Relaxed surfaces of PtPd2P4S2 (P21/c)

Miller indices refer to the conventional cell with roughly a = 9.7 Å, b = 5.8 Å, c = 5.8 Å, beta = 96.7°. A slab's termination, or an adsorbate's site, needn't be the most stable one. Unless it was free, the lattice is the bulk crystal's, which may come from another functional.

A (100) slab (16 P, 8 Pd, 4 Pt and 8 S atoms), relaxed in r2SCAN+rVV10:
36
Lattice="5.7411 0 0 0 5.7572 0 0 0 30.9461" pbc="T T F"
S 2.207 0.655 7.138
S 0.663 3.534 7.138
Pd 2.88 2.877 7.685
Pd 5.731 5.756 7.685
P 5.057 2.177 8.041
P 3.555 5.055 8.041
P 5.025 2.536 10.24
P 3.586 5.415 10.24
Pt 2.871 1.809 10.654
Pt 5.74 4.688 10.654
P 0.715 1.083 11.058
P 2.155 3.961 11.058
P 0.687 1.452 13.252
P 2.184 4.33 13.252
Pd 2.853 0.749 13.638
Pd 0.017 3.628 13.638
S 5.078 0.094 14.154
S 3.534 2.973 14.154
S 0.663 2.461 16.792
S 2.207 5.34 16.792
Pd 2.888 1.806 17.308
Pd 5.724 4.685 17.308
P 5.055 1.104 17.694
P 3.557 3.982 17.694
P 5.026 1.473 19.888
P 3.586 4.351 19.888
Pt 2.87 0.746 20.292
Pt 0.001 3.625 20.292
P 0.716 0.019 20.707
P 2.155 2.898 20.707
P 0.684 0.378 22.905
P 2.186 3.257 22.905
Pd 0.01 2.557 23.261
Pd 2.861 5.435 23.261
S 3.534 1.9 23.808
S 5.078 4.778 23.808
